Relaxed crystal structures

DyThNi4 (Pmmm), relaxed in r2SCAN:
{"group": "Pmmm", "cell": {"a": 3.765, "b": 3.998, "c": 6.965}, "sites": [["Dy", "1a", 0, 0, 0], ["Th", "1g", 0, 0.5, 0.5], ["Ni", "2s", 0.5, 0, 0.3301], ["Ni", "2t", 0.5, 0.5, 0.1627]]}

DyMgNi4 (F-43m), relaxed in r2SCAN:
{"group": "F-43m", "cell": {"a": 6.925}, "sites": [["Dy", "4a", 0, 0, 0], ["Mg", "4c", 0.25, 0.25, 0.25], ["Ni", "16e", 0.6238, 0.6238, 0.6238]]}

DyNi4In (F-43m), relaxed in r2SCAN:
{"group": "F-43m", "cell": {"a": 6.972}, "sites": [["Dy", "4a", 0, 0, 0], ["In", "4c", 0.25, 0.25, 0.25], ["Ni", "16e", 0.6239, 0.6239, 0.6239]]}

DyNi4Cd (F-43m), relaxed in r2SCAN:
{"group": "F-43m", "cell": {"a": 6.952}, "sites": [["Dy", "4a", 0, 0, 0], ["Cd", "4c", 0.25, 0.25, 0.25], ["Ni", "16e", 0.6239, 0.6239, 0.6239]]}

MgHfNi4 (F-43m), relaxed in r2SCAN:
{"group": "F-43m", "cell": {"a": 6.776}, "sites": [["Hf", "4a", 0, 0, 0], ["Mg", "4c", 0.25, 0.25, 0.25], ["Ni", "16e", 0.6243, 0.6243, 0.6243]]}

NbNi4Zn (F-43m), relaxed in r2SCAN:
{"group": "F-43m", "cell": {"a": 6.617}, "sites": [["Nb", "4a", 0, 0, 0], ["Zn", "4c", 0.25, 0.25, 0.25], ["Ni", "16e", 0.6247, 0.6247, 0.6247]]}
